Relaxed structures from a DFT study of SiHCl3 adsorbed on Ir(111), with a quarter layer of O in fcc hollows (2×2)

They can include metastable forms and reference structures, such as a clean host or a free molecule. Learned potentials proposed many of the starting structures, and made any amorphous part.

A slab (Cl3HIr64O4Si), relaxed in r2SCAN+rVV10 with the first 32 atoms held:
73
Lattice="10.8437 0 0 -5.4218 9.3909 0 0 0 29" pbc="T T F"
Ir 0 1.565 5
Ir 2.711 1.565 5
Ir 5.422 1.565 5
Ir 8.133 1.565 5
Ir -1.355 3.913 5
Ir 1.355 3.913 5
Ir 4.066 3.913 5
Ir 6.777 3.913 5
Ir -2.711 6.261 5
Ir 0 6.261 5
Ir 2.711 6.261 5
Ir 5.422 6.261 5
Ir -4.066 8.608 5
Ir -1.355 8.608 5
Ir 1.355 8.608 5
Ir 4.066 8.608 5
Ir 1.355 0.783 7.213
Ir 4.066 0.783 7.213
Ir 6.777 0.783 7.213
Ir 9.488 0.783 7.213
Ir 0 3.13 7.213
Ir 2.711 3.13 7.213
Ir 5.422 3.13 7.213
Ir 8.133 3.13 7.213
Ir -1.355 5.478 7.213
Ir 1.355 5.478 7.213
Ir 4.066 5.478 7.213
Ir 6.777 5.478 7.213
Ir -2.711 7.826 7.213
Ir 0 7.826 7.213
Ir 2.711 7.826 7.213
Ir 5.422 7.826 7.213
Ir -1.35 2.349 9.386
Ir 1.348 2.344 9.413
Ir 4.073 2.347 9.378
Ir 6.793 2.339 9.407
Ir -2.697 4.686 9.4
Ir -0.01 4.688 9.405
Ir 2.712 4.695 9.367
Ir 5.425 4.69 9.377
Ir -4.059 7.041 9.38
Ir -1.349 7.039 9.398
Ir 1.357 7.056 9.404
Ir 4.066 7.052 9.413
Ir -5.414 9.386 9.37
Ir -2.705 9.386 9.38
Ir 0.015 9.384 9.4
Ir 2.712 9.386 9.385
Ir 0.07 1.579 11.581
Ir 2.65 1.595 11.643
Ir 5.425 1.619 11.617
Ir 8.034 1.622 11.625
Ir -1.357 3.888 11.626
Ir 1.371 3.867 11.625
Ir 4.054 3.92 11.553
Ir 6.732 3.883 11.616
Ir -2.658 6.302 11.634
Ir -0.06 6.295 11.627
Ir 2.759 6.27 11.625
Ir 5.365 6.298 11.643
Ir -1.365 8.542 11.635
Ir 4.089 8.54 11.581
Ir -4.071 8.611 11.554
Ir 1.376 8.622 11.626
O 4.048 0.78 12.84
O 1.346 5.483 12.848
O 6.77 5.496 12.84
O 9.473 0.791 12.969
Cl -1.397 3.576 14.001
Cl 1.627 8.813 14.001
Si 8.21 1.52 14.08
Cl 6.477 2.521 14.765
H 8.86 1.146 15.34

A slab (Cl3HIr64O4Si), relaxed in r2SCAN+rVV10 with the first 32 atoms held:
73
Lattice="10.8437 0 0 -5.4218 9.3909 0 0 0 29" pbc="T T F"
Ir 0 1.565 5
Ir 2.711 1.565 5
Ir 5.422 1.565 5
Ir 8.133 1.565 5
Ir -1.355 3.913 5
Ir 1.355 3.913 5
Ir 4.066 3.913 5
Ir 6.777 3.913 5
Ir -2.711 6.261 5
Ir 0 6.261 5
Ir 2.711 6.261 5
Ir 5.422 6.261 5
Ir -4.066 8.608 5
Ir -1.355 8.608 5
Ir 1.355 8.608 5
Ir 4.066 8.608 5
Ir 1.355 0.783 7.213
Ir 4.066 0.783 7.213
Ir 6.777 0.783 7.213
Ir 9.488 0.783 7.213
Ir 0 3.13 7.213
Ir 2.711 3.13 7.213
Ir 5.422 3.13 7.213
Ir 8.133 3.13 7.213
Ir -1.355 5.478 7.213
Ir 1.355 5.478 7.213
Ir 4.066 5.478 7.213
Ir 6.777 5.478 7.213
Ir -2.711 7.826 7.213
Ir 0 7.826 7.213
Ir 2.711 7.826 7.213
Ir 5.422 7.826 7.213
Ir 1.36 2.345 9.401
Ir 4.071 2.35 9.382
Ir 6.781 2.344 9.396
Ir -1.351 2.351 9.381
Ir -2.703 4.691 9.379
Ir -0.001 4.691 9.381
Ir 2.719 4.692 9.378
Ir 5.423 4.692 9.382
Ir -4.063 7.044 9.382
Ir -1.35 7.042 9.397
Ir 1.359 7.045 9.392
Ir 4.068 7.042 9.397
Ir -5.415 9.386 9.378
Ir -2.71 9.386 9.382
Ir 0.008 9.386 9.386
Ir 2.709 9.386 9.394
Ir 0.061 1.599 11.634
Ir 2.652 1.599 11.636
Ir 5.477 1.611 11.625
Ir 8.076 1.61 11.626
Ir 1.357 3.848 11.635
Ir -1.354 3.911 11.56
Ir 4.068 3.911 11.559
Ir 6.778 3.852 11.631
Ir -2.66 6.289 11.631
Ir -0.07 6.284 11.626
Ir 2.775 6.282 11.623
Ir 5.367 6.292 11.633
Ir -1.372 8.535 11.626
Ir 4.078 8.54 11.624
Ir -4.065 8.608 11.559
Ir 1.357 8.607 11.611
O 4.074 0.777 12.833
O 9.486 0.783 12.832
O 1.353 5.485 12.836
O 6.776 5.477 12.843
H 1.099 8.478 13.354
Si 1.492 8.662 14.824
Cl 3.237 7.736 15.209
Cl 6.989 1.235 15.259
Cl -0.048 7.751 15.756

A slab (Cl3HIr64O4Si), relaxed in r2SCAN+rVV10 with the first 32 atoms held:
73
Lattice="10.8437 0 0 -5.4218 9.3909 0 0 0 29" pbc="T T F"
Ir 0 1.565 5
Ir 2.711 1.565 5
Ir 5.422 1.565 5
Ir 8.133 1.565 5
Ir -1.355 3.913 5
Ir 1.355 3.913 5
Ir 4.066 3.913 5
Ir 6.777 3.913 5
Ir -2.711 6.261 5
Ir 0 6.261 5
Ir 2.711 6.261 5
Ir 5.422 6.261 5
Ir -4.066 8.608 5
Ir -1.355 8.608 5
Ir 1.355 8.608 5
Ir 4.066 8.608 5
Ir 1.355 0.783 7.213
Ir 4.066 0.783 7.213
Ir 6.777 0.783 7.213
Ir 9.488 0.783 7.213
Ir 0 3.13 7.213
Ir 2.711 3.13 7.213
Ir 5.422 3.13 7.213
Ir 8.133 3.13 7.213
Ir -1.355 5.478 7.213
Ir 1.355 5.478 7.213
Ir 4.066 5.478 7.213
Ir 6.777 5.478 7.213
Ir -2.711 7.826 7.213
Ir 0 7.826 7.213
Ir 2.711 7.826 7.213
Ir 5.422 7.826 7.213
Ir 1.352 2.34 9.425
Ir 6.776 2.349 9.404
Ir 9.493 2.336 9.422
Ir 4.067 2.353 9.366
Ir -2.703 4.692 9.372
Ir 0.004 4.692 9.379
Ir 2.716 4.7 9.375
Ir 5.421 4.702 9.377
Ir -1.352 7.043 9.394
Ir 1.364 7.044 9.377
Ir 4.075 7.033 9.396
Ir -4.064 7.051 9.401
Ir -5.407 9.374 9.436
Ir -2.72 9.385 9.403
Ir 0.011 9.387 9.374
Ir 2.719 9.389 9.401
Ir 1.368 8.61 11.549
Ir 0.037 1.6 11.608
Ir 2.701 1.619 11.616
Ir 5.43 1.604 11.592
Ir 8.091 1.597 11.596
Ir -1.346 3.901 11.553
Ir 1.371 3.882 11.624
Ir 4.068 3.92 11.56
Ir 6.762 3.887 11.604
Ir -2.636 6.263 11.612
Ir -0.049 6.289 11.634
Ir 2.759 6.278 11.632
Ir 5.36 6.275 11.626
Ir -4.044 8.596 11.631
Ir -1.316 8.555 11.613
Ir 4.04 8.597 11.651
O 6.791 5.488 12.841
O 4.082 0.778 12.855
O 1.346 5.49 12.863
Si 9.493 0.103 13.763
O -0.15 1.295 13.87
Cl -3.687 8.443 13.96
H 0.708 0.877 14.116
Cl 7.864 1.466 14.106
Cl 4.027 8.367 15.459

A slab (Cl3HIr64O4Si), relaxed in rev-vdW-DF2 with the first 32 atoms held:
73
Lattice="10.9141 0 0 -5.4571 9.4519 0 0 0 29.1885" pbc="T T F"
Ir 0 1.575 5.033
Ir 2.729 1.575 5.033
Ir 5.457 1.575 5.033
Ir 8.186 1.575 5.033
Ir -1.364 3.938 5.033
Ir 1.364 3.938 5.033
Ir 4.092 3.938 5.033
Ir 6.821 3.938 5.033
Ir -2.729 6.302 5.033
Ir 0 6.302 5.033
Ir 2.729 6.302 5.033
Ir 5.457 6.302 5.033
Ir -4.092 8.664 5.033
Ir -1.364 8.664 5.033
Ir 1.364 8.664 5.033
Ir 4.092 8.664 5.033
Ir 1.364 0.788 7.26
Ir 4.092 0.788 7.26
Ir 6.821 0.788 7.26
Ir 9.55 0.788 7.26
Ir 0 3.15 7.26
Ir 2.729 3.15 7.26
Ir 5.457 3.15 7.26
Ir 8.186 3.15 7.26
Ir -1.364 5.514 7.26
Ir 1.364 5.514 7.26
Ir 4.092 5.514 7.26
Ir 6.821 5.514 7.26
Ir -2.729 7.877 7.26
Ir 0 7.877 7.26
Ir 2.729 7.877 7.26
Ir 5.457 7.877 7.26
Ir 4.098 2.364 9.434
Ir 2.726 4.728 9.43
Ir 5.458 4.721 9.434
Ir -4.09 7.089 9.437
Ir -5.453 9.45 9.431
Ir -2.728 9.449 9.437
Ir 8.187 0.002 9.471
Ir 1.364 2.365 9.454
Ir 6.832 2.357 9.481
Ir 9.549 2.361 9.471
Ir -2.716 4.714 9.455
Ir -0.016 4.718 9.467
Ir -1.361 7.087 9.46
Ir 1.363 7.106 9.467
Ir 4.091 7.088 9.454
Ir 0.016 9.448 9.456
Ir 4.07 3.952 11.626
Ir -4.095 8.665 11.624
Ir 0.1 1.611 11.681
Ir 2.676 1.609 11.704
Ir 5.441 1.635 11.677
Ir -1.381 3.932 11.71
Ir 1.365 3.881 11.698
Ir 6.762 3.923 11.677
Ir -2.688 6.347 11.699
Ir -0.066 6.339 11.695
Ir 2.779 6.329 11.698
Ir 5.402 6.33 11.704
Ir -1.384 8.606 11.699
Ir 4.112 8.56 11.681
Ir 1.361 8.682 11.71
Ir 8.069 1.643 11.814
O 9.644 0.733 12.869
O 4.064 0.782 12.934
O 1.358 5.517 12.916
O 6.812 5.542 12.933
Cl -1.583 3.795 14.097
Cl 1.38 8.925 14.097
Si 7.78 1.809 14.155
Cl 6.17 2.739 15.048
H 8.674 1.294 15.21

A slab (Cl3HIr64O4Si), relaxed in vdW-DF2 with the first 32 atoms held:
73
Lattice="11.2731 0 0 -5.6365 9.7628 0 0 0 30.1484" pbc="T T F"
Ir 0 1.627 5.198
Ir 2.818 1.627 5.198
Ir 5.637 1.627 5.198
Ir 8.455 1.627 5.198
Ir -1.409 4.068 5.198
Ir 1.409 4.068 5.198
Ir 4.227 4.068 5.198
Ir 7.045 4.068 5.198
Ir -2.818 6.509 5.198
Ir 0 6.509 5.198
Ir 2.818 6.509 5.198
Ir 5.637 6.509 5.198
Ir -4.227 8.949 5.198
Ir -1.409 8.949 5.198
Ir 1.409 8.949 5.198
Ir 4.227 8.949 5.198
Ir 1.409 0.814 7.499
Ir 4.227 0.814 7.499
Ir 7.045 0.814 7.499
Ir 9.864 0.814 7.499
Ir 0 3.254 7.499
Ir 2.818 3.254 7.499
Ir 5.637 3.254 7.499
Ir 8.455 3.254 7.499
Ir -1.409 5.695 7.499
Ir 1.409 5.695 7.499
Ir 4.227 5.695 7.499
Ir 7.045 5.695 7.499
Ir -2.818 8.136 7.499
Ir 0 8.136 7.499
Ir 2.818 8.136 7.499
Ir 5.637 8.136 7.499
Ir 0 0 9.728
Ir 4.235 2.44 9.732
Ir 2.814 4.884 9.727
Ir 5.64 4.875 9.731
Ir -4.225 7.323 9.735
Ir -2.818 9.761 9.735
Ir 8.45 0.011 9.787
Ir 1.404 2.446 9.756
Ir 7.048 2.439 9.778
Ir 9.852 2.439 9.787
Ir -2.801 4.864 9.759
Ir -0.018 4.875 9.775
Ir -1.408 7.322 9.762
Ir 1.406 7.341 9.775
Ir 4.22 7.323 9.756
Ir 0.024 9.757 9.76
Ir 4.196 4.086 11.998
Ir -4.23 8.951 11.99
Ir 0.14 1.683 12.069
Ir 2.731 1.682 12.109
Ir 5.641 1.719 12.067
Ir 1.418 3.958 12.094
Ir 6.968 4.018 12.066
Ir -1.427 4.057 12.098
Ir -2.751 6.578 12.101
Ir -0.125 6.581 12.097
Ir 2.918 6.556 12.094
Ir 5.545 6.556 12.109
Ir 4.249 8.8 12.068
Ir -1.435 8.856 12.101
Ir 1.41 8.971 12.098
Ir 8.277 1.73 12.297
O 9.966 0.754 13.167
O 1.393 5.704 13.205
O 4.2 0.81 13.265
O 7.035 5.721 13.265
Cl -1.565 3.953 14.578
Cl 1.431 9.142 14.578
Si 8.069 1.85 14.663
H 9.008 1.308 15.649
Cl 6.486 2.764 15.647

A slab (Cl3HIr64O4Si), relaxed in rev-vdW-DF2 with the first 32 atoms held:
73
Lattice="10.9141 0 0 -5.4571 9.4519 0 0 0 29.1885" pbc="T T F"
Ir 0 1.575 5.033
Ir 2.729 1.575 5.033
Ir 5.457 1.575 5.033
Ir 8.186 1.575 5.033
Ir -1.364 3.938 5.033
Ir 1.364 3.938 5.033
Ir 4.092 3.938 5.033
Ir 6.821 3.938 5.033
Ir -2.729 6.302 5.033
Ir 0 6.302 5.033
Ir 2.729 6.302 5.033
Ir 5.457 6.302 5.033
Ir -4.092 8.664 5.033
Ir -1.364 8.664 5.033
Ir 1.364 8.664 5.033
Ir 4.092 8.664 5.033
Ir 1.364 0.788 7.26
Ir 4.092 0.788 7.26
Ir 6.821 0.788 7.26
Ir 9.55 0.788 7.26
Ir 0 3.15 7.26
Ir 2.729 3.15 7.26
Ir 5.457 3.15 7.26
Ir 8.186 3.15 7.26
Ir -1.364 5.514 7.26
Ir 1.364 5.514 7.26
Ir 4.092 5.514 7.26
Ir 6.821 5.514 7.26
Ir -2.729 7.877 7.26
Ir 0 7.877 7.26
Ir 2.729 7.877 7.26
Ir 5.457 7.877 7.26
Ir 4.092 2.368 9.428
Ir -2.722 4.723 9.433
Ir 0.004 4.723 9.441
Ir 2.731 4.731 9.438
Ir 5.456 4.733 9.438
Ir 1.372 7.09 9.439
Ir 0.009 9.449 9.435
Ir 8.194 -0.001 9.462
Ir 1.36 2.357 9.489
Ir 6.818 2.365 9.468
Ir 9.554 2.35 9.482
Ir -4.091 7.098 9.462
Ir -1.361 7.089 9.46
Ir 4.101 7.08 9.463
Ir -5.443 9.436 9.497
Ir -2.738 9.446 9.464
Ir -1.355 3.927 11.627
Ir 4.094 3.946 11.635
Ir 1.376 8.666 11.623
Ir 0.034 1.611 11.683
Ir 2.721 1.627 11.687
Ir 5.463 1.612 11.666
Ir 8.143 1.609 11.67
Ir 1.379 3.91 11.698
Ir 6.806 3.918 11.677
Ir -2.659 6.301 11.685
Ir -0.046 6.328 11.708
Ir 2.773 6.317 11.704
Ir 5.4 6.311 11.697
Ir -1.325 8.615 11.685
Ir -4.072 8.654 11.705
Ir 4.066 8.656 11.723
O 4.109 0.784 12.946
O 6.836 5.523 12.937
O 1.354 5.525 12.953
Si 9.548 0.099 13.853
O -0.156 1.304 13.969
Cl -3.719 8.506 14.044
H 0.709 0.872 14.215
Cl 7.912 1.475 14.197
Cl 4.044 8.417 15.561

A slab (Cl3HIr64O4Si), relaxed in vdW-DF2 with the first 32 atoms held:
73
Lattice="11.2731 0 0 -5.6365 9.7628 0 0 0 30.1484" pbc="T T F"
Ir 0 1.627 5.198
Ir 2.818 1.627 5.198
Ir 5.637 1.627 5.198
Ir 8.455 1.627 5.198
Ir -1.409 4.068 5.198
Ir 1.409 4.068 5.198
Ir 4.227 4.068 5.198
Ir 7.045 4.068 5.198
Ir -2.818 6.509 5.198
Ir 0 6.509 5.198
Ir 2.818 6.509 5.198
Ir 5.637 6.509 5.198
Ir -4.227 8.949 5.198
Ir -1.409 8.949 5.198
Ir 1.409 8.949 5.198
Ir 4.227 8.949 5.198
Ir 1.409 0.814 7.499
Ir 4.227 0.814 7.499
Ir 7.045 0.814 7.499
Ir 9.864 0.814 7.499
Ir 0 3.254 7.499
Ir 2.818 3.254 7.499
Ir 5.637 3.254 7.499
Ir 8.455 3.254 7.499
Ir -1.409 5.695 7.499
Ir 1.409 5.695 7.499
Ir 4.227 5.695 7.499
Ir 7.045 5.695 7.499
Ir -2.818 8.136 7.499
Ir 0 8.136 7.499
Ir 2.818 8.136 7.499
Ir 5.637 8.136 7.499
Ir -1.404 2.432 9.732
Ir 4.227 2.439 9.743
Ir -2.815 4.885 9.733
Ir 0.001 4.883 9.735
Ir 2.83 4.886 9.738
Ir 5.636 4.893 9.748
Ir 1.419 2.443 9.766
Ir 7.033 2.447 9.76
Ir -4.234 7.34 9.78
Ir -1.411 7.326 9.764
Ir 1.415 7.331 9.76
Ir 4.227 7.321 9.773
Ir 2.821 9.75 9.771
Ir 5.646 9.735 9.789
Ir -2.83 9.755 9.776
Ir 0.01 9.756 9.755
Ir -0.005 1.661 11.996
Ir 8.456 1.666 11.99
Ir -1.402 4.016 12.001
Ir 4.237 4.056 12.009
Ir 2.711 1.719 12.091
Ir 5.75 1.712 12.088
Ir 1.406 3.985 12.112
Ir 7.064 3.966 12.107
Ir -2.715 6.528 12.098
Ir -0.088 6.533 12.104
Ir 2.886 6.498 12.069
Ir 5.527 6.534 12.097
Ir -1.397 8.81 12.088
Ir -4.253 8.972 12.107
Ir 1.422 8.972 12.055
Ir 4.201 8.936 12.173
O 4.241 0.801 13.172
O 7.062 5.699 13.243
O 1.377 5.698 13.292
Si 3.789 8.936 14.515
Cl -4.05 9.042 14.512
Cl 1.584 9.076 14.704
O 9.861 0.462 15.45
H 10.819 0.556 15.593
Cl 4.187 7.154 15.551
